Relaxed structures from a DFT study of Al substituting for Ni at the asymmetric 52.2° grain boundary (3 -4 0)/(2 -11 10) (Σ75) in CsCl-type NiAl

They can include metastable forms and reference structures, such as a clean host or a free molecule. Learned potentials proposed many of the starting structures, and made any amorphous part.

A form of the boundary (Al165Ni149), relaxed in r2SCAN:
314
Lattice="8.5913 0 0.0076 -2.8638 14.3188 -0.0019 -2.3289 -7.9079 31.2494" pbc="T T T"
Al 0 0 0
Al 2.875 -0.004 0.015
Ni 1.449 12.323 0.346
Ni 4.31 12.33 0.343
Ni -1.423 12.314 0.351
Al 0.006 10.304 0.522
Al 2.897 10.312 0.536
Al 5.737 10.303 0.542
Ni -1.438 8.292 0.796
Ni 1.46 8.319 0.784
Ni 4.301 8.294 0.807
Al 0.003 6.31 1.184
Al 2.845 6.31 1.205
Al 5.719 6.31 1.194
Ni 1.412 4.288 1.496
Ni 4.265 4.318 1.489
Ni 7.156 4.322 1.477
Al -0.015 2.284 1.66
Al 2.844 2.284 1.67
Al 5.708 2.304 1.664
Ni 1.445 0.267 2.018
Ni 4.314 0.296 2.031
Ni 7.122 0.307 1.986
Al 0.026 12.62 2.335
Al 2.892 12.625 2.341
Al 5.732 12.609 2.358
Ni -1.421 10.605 2.536
Ni 1.443 10.622 2.487
Ni 4.35 10.605 2.554
Al 0.056 8.595 2.748
Al 2.876 8.592 2.807
Al 5.716 8.586 2.829
Ni -1.428 6.588 3.217
Ni 1.394 6.61 3.239
Ni 4.293 6.608 3.248
Al -0.009 4.604 3.498
Al 2.818 4.628 3.51
Al 5.683 4.63 3.466
Ni 1.396 2.56 3.634
Ni 4.263 2.614 3.618
Ni 7.129 2.6 3.627
Al -0.078 0.562 3.92
Al 2.924 0.598 4.037
Al 5.708 0.559 4.086
Al 2.876 10.867 4.427
Ni -1.365 12.93 4.366
Ni 1.476 12.866 4.427
Al 0.049 10.893 4.519
Ni 4.308 12.89 4.467
Ni -1.295 8.868 4.588
Al 5.816 10.849 4.65
Ni 4.227 8.823 4.815
Ni 1.454 8.886 4.772
Al 2.806 6.921 5.205
Al -0.046 6.907 5.305
Al 5.747 6.903 5.311
Ni -1.497 4.838 5.446
Al 5.673 2.855 5.536
Al 2.738 2.927 5.623
Ni 4.202 4.888 5.587
Ni 1.326 5.004 5.613
Ni 1.285 0.917 5.738
Al -0.072 2.892 5.672
Ni 7.209 0.76 6.058
Al 0.173 -1.165 6.409
Al 2.942 -0.893 6.464
Ni -2.561 9.111 6.547
Ni 1.586 10.95 6.476
Al 5.915 -1.426 6.627
Ni -1.132 11.314 6.566
Al -0.087 9.187 6.709
Al 4.037 10.334 6.673
Al 5.134 0.954 7.401
Ni 2.825 1.47 7.451
Al 4.338 7.743 7.523
Ni 6.823 2.894 7.576
Al -0.406 4.952 7.611
Al 2.772 5.521 7.557
Ni 5.573 5.535 7.69
Al 4.31 3.383 7.777
Ni 0.843 7.086 7.752
Al 0.417 1.37 7.909
Al -1.6 7.555 8.075
Al 2.055 9.204 8.254
Al -2.499 10.44 8.457
Al 0.955 11.741 8.62
Ni 1.563 -1.701 8.677
Ni 3.343 11.246 8.657
Al -0.787 -1.202 8.928
Ni 5.47 -0.674 9.113
Al 3.152 0.125 9.239
Al 6.811 1.376 9.429
Al 2.254 2.702 9.427
Ni 2.836 7.27 9.472
Ni -0.155 3.313 9.553
Al 6.087 4.034 9.642
Ni 3.682 4.727 9.676
Al 1.261 5.387 9.787
Ni -1.089 6.03 9.83
Al 5.13 6.699 9.956
Al 0.334 8.078 10.066
Al 4.059 9.36 10.236
Ni -2.092 8.747 10.331
Ni 1.674 10.153 10.487
Al -0.722 10.764 10.539
Ni -3.131 11.368 10.6
Al 5.963 -2.229 10.877
Ni 3.549 -1.566 10.878
Al 1.169 -0.886 10.945
Ni -1.218 -0.248 11.164
Al 5.015 0.452 11.225
Al 0.293 1.734 11.33
Ni 2.659 1.096 11.407
Ni 6.529 2.449 11.539
Al 4.131 3.079 11.469
Ni 1.733 3.739 11.563
Al -0.645 4.437 11.703
Ni 5.527 5.095 11.786
Al 3.143 5.819 11.799
Ni 0.737 6.444 11.985
Al -1.611 7.106 12.059
Ni 4.611 7.803 12.144
Al 2.203 8.424 12.171
Ni -0.16 9.119 12.306
Al -2.577 9.804 12.467
Ni 3.607 10.402 12.526
Al 4.088 -3.185 12.696
Ni 1.72 -2.511 12.764
Al -0.676 -1.888 12.878
Ni 5.526 -1.181 13.029
Al 3.138 -0.532 13.118
Ni 0.752 0.145 13.141
Al -1.631 0.813 13.305
Ni 4.566 1.511 13.364
Al 2.177 2.175 13.481
Ni -0.206 2.817 13.531
Al 6.003 3.506 13.648
Ni 3.619 4.173 13.661
Al 1.248 4.824 13.777
Ni -1.143 5.497 13.879
Al 5.06 6.173 13.969
Ni 2.687 6.842 14.009
Al 0.292 7.502 14.152
Ni -2.085 8.183 14.271
Al 4.105 8.836 14.361
Ni 1.707 9.49 14.44
Al -0.668 10.184 14.56
Ni -0.193 -3.481 14.672
Al 6.015 -2.829 14.774
Ni 3.644 -2.136 14.901
Al 1.236 -1.468 14.988
Ni -1.138 -0.812 15.079
Al 5.048 -0.131 15.191
Ni 2.658 0.545 15.289
Al 0.274 1.192 15.376
Ni -2.135 1.857 15.449
Al 4.092 2.556 15.536
Ni 1.713 3.206 15.626
Al -0.666 3.856 15.71
Ni 5.561 4.555 15.797
Al 3.152 5.22 15.87
Ni 0.768 5.867 15.957
Al -1.622 6.543 16.056
Ni 4.564 7.224 16.167
Al 2.19 7.881 16.258
Ni -0.218 8.548 16.345
Al -2.589 9.241 16.472
Ni 3.62 9.893 16.574
Al 4.094 -3.772 16.686
Ni 1.719 -3.078 16.806
Al -0.679 -2.424 16.886
Ni 5.511 -1.771 16.975
Al 3.135 -1.09 17.094
Ni 0.739 -0.43 17.237
Al -1.633 0.239 17.277
Ni 4.569 0.916 17.367
Al 2.178 1.588 17.47
Ni -0.193 2.239 17.585
Al -2.577 2.907 17.598
Ni 3.632 3.595 17.715
Al 1.249 4.238 17.765
Ni -1.14 4.902 17.882
Al 5.058 5.6 17.941
Ni 2.674 6.267 18.105
Al 0.288 6.944 18.128
Ni -2.1 7.593 18.217
Al 4.102 8.3 18.368
Ni 1.706 8.923 18.482
Al -0.662 9.598 18.551
Ni -0.181 -3.99 18.72
Al 6.003 -3.392 18.779
Ni 3.586 -2.707 18.94
Al 1.223 -2.012 19.075
Ni -1.185 -1.391 19.103
Al 5.037 -0.694 19.187
Ni 2.689 -0.032 19.261
Al 0.284 0.593 19.447
Ni -2.101 1.317 19.46
Al 4.071 1.975 19.543
Ni 1.693 2.673 19.683
Ni -3.103 3.963 19.707
Al -0.705 3.333 19.778
Ni 0.767 5.316 19.839
Al 3.133 4.678 19.916
Al -1.589 5.96 20.021
Ni 4.644 6.66 20.082
Al 2.257 7.298 20.301
Ni -0.123 7.978 20.368
Al -2.537 8.641 20.369
Ni 6.557 -4.955 20.646
Al 4.149 -4.352 20.707
Ni 1.752 -3.74 20.759
Ni 5.518 -2.334 20.915
Al -0.633 -2.947 21.01
Al 3.092 -1.665 21.18
Al -1.704 -0.286 21.29
Ni 4.515 0.383 21.416
Al 2.165 1.025 21.46
Ni -0.256 1.685 21.57
Al -2.661 2.378 21.604
Ni 3.581 3.099 21.693
Ni 0.591 -0.858 21.774
Al 1.172 3.711 21.819
Al -3.385 5.037 21.817
Al 0.274 6.287 22.007
Ni -2.043 7.086 22.133
Al 4.213 7.615 22.318
Al 2.471 -5.328 22.627
Ni 0.083 -4.833 22.589
Ni 1.863 8.113 22.569
Al 5.925 -4.027 22.789
Al 1.371 -2.792 22.992
Al 5.026 -1.143 23.171
Al 3.009 5.042 23.337
Ni 2.584 -0.673 23.494
Al -0.884 3.029 23.469
Ni -2.147 0.877 23.556
Al 3.832 1.461 23.635
Al -0.911 -1.331 23.723
Al 0.654 0.892 23.689
Ni -3.396 3.519 23.67
Ni 0.601 4.943 23.795
Al -1.708 5.459 23.846
Al 3.513 -2.774 24.537
Al -0.611 -3.922 24.573
Al -2.489 7.838 24.619
Ni 4.558 -4.902 24.68
Ni 5.987 -2.699 24.699
Ni 1.84 -4.538 24.77
Al 0.484 7.305 24.783
Al 3.253 7.578 24.837
Ni -3.783 5.652 25.188
Ni 2.141 5.495 25.508
Ni 2.1 1.409 25.633
Al 0.688 3.485 25.623
Al 3.498 3.52 25.574
Ni -0.776 1.525 25.659
Al -2.247 3.557 25.71
Ni 4.923 1.574 25.801
Al -2.321 -0.491 25.935
Al 3.472 -0.495 25.941
Al 0.62 -0.508 26.041
Ni -0.801 -2.411 26.431
Ni 1.972 -2.474 26.475
Al -2.39 -4.437 26.596
Al 3.377 -4.481 26.727
Ni 4.721 -2.456 26.658
Ni -0.882 -6.478 26.779
Ni 1.95 -6.453 26.819
Al 0.55 -4.455 26.819
Ni 4.791 -6.517 26.88
Al 0.502 5.814 27.209
Al -2.282 5.853 27.16
Al 3.504 5.85 27.326
Ni -3.703 3.812 27.619
Ni -0.836 3.798 27.628
Ni 2.031 3.852 27.612
Al 0.608 1.785 27.736
Al 3.435 1.809 27.748
Al -2.256 1.782 27.78
Ni -0.867 -0.196 27.998
Ni 2.033 -0.197 28.007
Ni 4.855 -0.175 28.029
Al -2.29 -2.174 28.417
Al 0.55 -2.18 28.439
Al 3.37 -2.183 28.498
Ni -0.924 -4.192 28.692
Ni 4.847 -4.193 28.71
Ni 1.983 -4.21 28.759
Al -2.306 -6.196 28.888
Al 0.534 -6.213 28.905
Al 3.4 -6.207 28.911
Ni -0.888 6.116 29.216
Ni 1.981 6.145 29.228
Ni -3.696 6.105 29.26
Al -2.282 4.109 29.582
Al 0.582 4.129 29.576
Al 3.441 4.128 29.586
Ni -3.73 2.09 29.769
Ni -0.838 2.094 29.757
Ni 2.014 2.125 29.75
Al 0.581 0.102 30.041
Al -2.293 0.102 30.052
Al 3.423 0.103 30.062
Ni -0.875 -1.882 30.439
Ni 4.864 -1.879 30.45
Ni 1.967 -1.906 30.462
Al -2.311 -3.891 30.704
Al 0.529 -3.9 30.71
Al 3.42 -3.892 30.724
Ni -0.884 -5.917 30.903
Ni 1.977 -5.911 30.9
Ni 4.849 -5.902 30.895
Al 3.415 -7.903 31.233

A form of the boundary (Al165Ni149), relaxed in r2SCAN:
314
Lattice="8.5913 0 0.0041 -2.8638 14.3188 0.0048 -2.4214 -8.0925 31.1067" pbc="T T T"
Al 0 0 0
Al 5.724 0.001 0.005
Ni -1.423 12.325 0.343
Ni 1.443 12.328 0.344
Ni 4.311 12.326 0.359
Al 0.002 10.308 0.533
Al 2.893 10.311 0.581
Al 5.739 10.305 0.564
Ni 1.423 8.327 0.846
Ni 4.32 8.294 0.846
Ni -1.435 8.302 0.896
Al -0.005 6.312 1.15
Al 5.725 6.299 1.143
Al 2.844 6.317 1.161
Ni 1.416 4.292 1.435
Ni 4.249 4.307 1.441
Ni 7.17 4.308 1.445
Al -0.007 2.273 1.642
Al 2.843 2.278 1.636
Al 5.718 2.294 1.674
Ni 7.162 0.307 2.019
Ni 1.449 0.271 2.052
Ni 4.291 0.306 2.054
Al 0.031 12.629 2.319
Al 2.891 12.624 2.331
Al 5.736 12.625 2.354
Ni -1.411 10.633 2.521
Ni 1.396 10.606 2.502
Ni 4.387 10.595 2.576
Al 2.861 8.593 2.807
Al -0.023 8.605 2.905
Al 5.773 8.595 2.928
Ni -1.447 6.558 3.153
Ni 1.362 6.627 3.217
Ni 4.316 6.622 3.181
Al 0.006 4.595 3.442
Al 2.81 4.647 3.442
Al 5.675 4.594 3.388
Ni 1.405 2.56 3.58
Ni 4.217 2.602 3.596
Ni 7.197 2.563 3.631
Al 0.046 0.575 4.057
Al 2.872 0.594 4.125
Al 5.721 0.557 4.057
Ni -1.343 12.866 4.332
Al 2.874 10.89 4.397
Ni 1.454 12.862 4.382
Ni 4.342 12.916 4.43
Al 0.033 10.838 4.51
Al -2.748 10.825 4.598
Ni 4.195 8.822 4.791
Ni 1.511 8.883 4.824
Al 2.817 6.9 5.143
Al 5.717 6.879 5.243
Al -0.099 6.957 5.218
Ni -1.499 4.87 5.326
Al 2.709 2.933 5.532
Al 5.694 2.879 5.474
Ni 4.227 4.867 5.462
Ni 1.307 5.045 5.552
Al -0.049 2.9 5.652
Ni 7.19 0.749 6.049
Al 0.173 -1.159 6.336
Ni -2.478 9.075 6.339
Al 2.98 -0.99 6.427
Ni 1.573 10.962 6.427
Ni -1.179 11.298 6.502
Al 5.918 -1.453 6.568
Al -0.101 9.207 6.633
Al 4.092 10.357 6.598
Al 5.072 0.92 7.244
Ni 2.76 1.37 7.306
Al 4.37 7.797 7.433
Ni 6.804 2.847 7.514
Ni 1.456 3.552 7.542
Al -0.526 4.978 7.531
Al 2.834 5.617 7.493
Al 4.194 3.4 7.612
Ni 5.529 5.49 7.605
Ni 0.834 7.104 7.609
Al 0.392 1.294 7.757
Al -1.609 7.514 7.948
Al 2.058 9.17 8.139
Al -2.474 10.339 8.369
Ni 1.505 -1.743 8.572
Ni 3.326 11.198 8.579
Al 0.926 11.666 8.579
Al -0.821 -1.281 8.853
Ni 5.429 -0.695 9.043
Al 3.06 -0.021 9.129
Al 6.868 1.271 9.337
Ni 4.539 1.887 9.437
Ni 2.767 7.255 9.434
Al 2.193 2.536 9.491
Ni -0.199 3.239 9.481
Al 6.024 3.963 9.554
Ni 3.621 4.607 9.613
Al 1.22 5.285 9.643
Ni -1.149 5.992 9.749
Al 5.067 6.612 9.849
Al 0.298 8.009 9.952
Ni -2.131 8.666 10.217
Al 4.037 9.305 10.154
Ni 1.653 10.061 10.4
Al -0.752 10.676 10.48
Ni -3.152 11.289 10.516
Al 5.925 -2.31 10.794
Ni 3.517 -1.665 10.813
Al 1.138 -0.973 10.876
Ni -1.243 -0.348 11.094
Al 4.993 0.328 11.21
Ni 2.645 1.007 11.323
Al 0.24 1.657 11.273
Ni 6.447 2.378 11.428
Al 4.059 3.049 11.513
Ni 1.649 3.704 11.54
Al -0.716 4.364 11.617
Ni 5.492 5.047 11.723
Al 3.089 5.733 11.725
Ni 0.685 6.36 11.871
Al -1.662 7.04 11.978
Ni 4.555 7.715 12.034
Al 2.159 8.339 12.087
Ni -0.2 9.019 12.225
Al -2.62 9.712 12.384
Ni 3.566 10.319 12.455
Al 1.181 11.035 12.621
Ni 1.672 -2.603 12.69
Al -0.715 -1.982 12.803
Ni 5.491 -1.289 12.964
Al 3.089 -0.628 13.046
Ni 0.698 0.056 13.064
Al -1.683 0.735 13.223
Ni 4.501 1.412 13.329
Al 2.123 2.086 13.406
Ni -0.256 2.739 13.456
Al 5.948 3.42 13.573
Ni 3.552 4.103 13.646
Al 1.181 4.755 13.714
Ni -1.208 5.418 13.8
Al 4.999 6.1 13.897
Ni 2.626 6.759 13.941
Al 0.236 7.417 14.072
Ni -2.14 8.1 14.2
Al 4.053 8.748 14.281
Ni 1.657 9.395 14.369
Al -0.718 10.096 14.489
Ni -0.244 -3.568 14.594
Al 5.964 -2.927 14.703
Ni 3.596 -2.229 14.822
Al 1.187 -1.556 14.914
Ni -1.198 -0.908 15.001
Al 5.001 -0.226 15.123
Ni 2.619 0.452 15.216
Al 0.229 1.094 15.283
Ni -2.175 1.767 15.377
Al 4.044 2.467 15.479
Ni 1.661 3.12 15.556
Al -0.723 3.772 15.624
Ni 5.496 4.473 15.725
Al 3.092 5.145 15.82
Ni 0.702 5.787 15.886
Al -1.68 6.466 15.979
Ni 4.519 7.148 16.101
Al 2.134 7.796 16.189
Ni -0.275 8.469 16.28
Al -2.643 9.167 16.399
Ni 3.565 9.808 16.508
Al 4.039 -3.856 16.614
Ni 1.664 -3.155 16.733
Al -0.732 -2.508 16.821
Ni 5.461 -1.86 16.903
Al 3.085 -1.178 17.03
Ni 0.695 -0.52 17.162
Al -1.678 0.14 17.206
Ni 4.529 0.822 17.303
Al 2.14 1.485 17.389
Ni -0.231 2.137 17.456
Al -2.627 2.82 17.53
Ni 3.577 3.501 17.646
Al 1.199 4.154 17.697
Ni -1.18 4.828 17.774
Al 5.004 5.505 17.879
Ni 2.623 6.184 18.039
Al 0.232 6.867 18.056
Ni -2.17 7.529 18.138
Al 4.036 8.222 18.3
Ni 1.649 8.843 18.413
Al 2.14 -4.795 18.482
Ni -0.245 -4.079 18.647
Al 5.941 -3.472 18.719
Ni 3.521 -2.779 18.877
Al 1.162 -2.099 19.016
Ni -1.234 -1.476 19.068
Al 4.983 -0.8 19.124
Ni 2.636 -0.12 19.232
Al 0.232 0.507 19.377
Ni -2.171 1.192 19.379
Al 4.037 1.876 19.486
Ni 1.672 2.536 19.562
Al -0.738 3.191 19.59
Ni -3.126 3.862 19.674
Al 3.081 4.583 19.829
Ni 0.676 5.232 19.78
Al -1.672 5.912 19.892
Ni 4.564 6.588 20.009
Al 2.183 7.212 20.227
Ni -0.196 7.904 20.289
Al -2.604 8.549 20.308
Ni 6.473 -5.05 20.586
Al 4.073 -4.436 20.622
Ni 1.668 -3.822 20.702
Al -0.716 -3.065 20.948
Ni 5.452 -2.426 20.885
Al 3.023 -1.769 21.15
Al -1.746 -0.372 21.254
Ni 4.47 0.248 21.354
Al 2.101 0.955 21.46
Ni -0.3 1.632 21.49
Al -2.703 2.277 21.548
Ni 3.52 3.001 21.622
Al 1.128 3.704 21.611
Ni 0.554 -1.015 21.668
Ni -1.218 4.353 21.665
Al -3.547 4.968 21.765
Al 0.261 6.261 21.973
Ni -2.108 6.935 22.059
Al 4.142 7.521 22.249
Al 2.395 -5.426 22.523
Ni -0.005 -4.958 22.524
Ni 1.816 7.983 22.531
Al 5.795 -4.1 22.733
Al 1.263 -2.93 22.963
Al 4.93 -1.275 23.154
Al 2.929 4.946 23.345
Ni 2.487 -0.864 23.493
Ni -2.208 0.75 23.497
Al -0.873 2.84 23.491
Al 0.487 0.623 23.61
Al 3.847 1.262 23.571
Ni 1.865 2.687 23.561
Ni -3.483 3.393 23.589
Al -1.049 -1.557 23.67
Ni 0.561 4.869 23.796
Al -1.751 5.32 23.858
Al -0.771 -4.117 24.505
Al 3.422 -2.967 24.469
Al -2.597 7.693 24.534
Ni 4.5 -5.059 24.6
Ni 1.748 -4.722 24.675
Al 0.341 7.23 24.675
Ni 5.799 -2.836 24.764
Al 3.148 7.399 24.767
Ni -3.869 5.49 25.053
Al 3.37 3.34 25.45
Ni 2.014 1.195 25.551
Ni -0.906 1.373 25.641
Al 0.612 3.306 25.57
Al -2.373 3.361 25.628
Ni 4.82 1.37 25.776
Al 3.42 -0.718 25.884
Al -2.396 -0.639 25.859
Al 0.504 -0.66 25.959
Ni -0.874 -2.583 26.311
Ni 1.81 -2.643 26.278
Al -2.522 -4.585 26.5
Al 3.288 -4.598 26.593
Ni -1.021 -6.676 26.672
Ni 1.867 -6.622 26.721
Al 0.447 -4.65 26.705
Ni 4.664 -6.626 26.77
Al 0.449 5.646 26.978
Al -2.4 5.683 27.045
Al 3.275 5.665 27.045
Ni -0.896 3.638 27.506
Ni -3.876 3.676 27.471
Ni 1.916 3.68 27.523
Al -2.354 1.646 27.714
Al 0.511 1.592 27.66
Al 3.315 1.645 27.66
Ni -0.995 -0.382 27.922
Ni 1.959 -0.387 27.885
Ni 4.768 -0.318 27.949
Al -2.452 -2.356 28.174
Al 3.344 -2.365 28.197
Al 0.46 -2.353 28.296
Ni -1.066 -4.356 28.526
Ni 1.925 -4.366 28.6
Ni 4.732 -4.393 28.581
Al -2.415 -6.385 28.748
Al 0.43 -6.384 28.771
Al 3.29 -6.39 28.783
Ni -0.97 5.934 29.049
Ni 1.872 5.969 29.05
Ni -3.841 5.932 29.084
Al -2.397 3.946 29.428
Al 0.479 3.962 29.466
Al 3.328 3.966 29.46
Ni -3.849 1.932 29.657
Ni -0.928 1.933 29.661
Ni 1.905 1.948 29.668
Al 0.477 -0.077 29.941
Al -2.404 -0.059 29.959
Al 3.326 -0.072 29.953
Ni 4.756 -2.062 30.206
Ni -0.999 -2.054 30.257
Ni 1.898 -2.087 30.257
Al -2.418 -4.065 30.538
Al 0.428 -4.071 30.522
Al 3.319 -4.068 30.57
Ni -0.99 -6.086 30.743
Ni 1.878 -6.088 30.759
Ni 4.744 -6.085 30.759
Al 0.461 -8.08 31.093
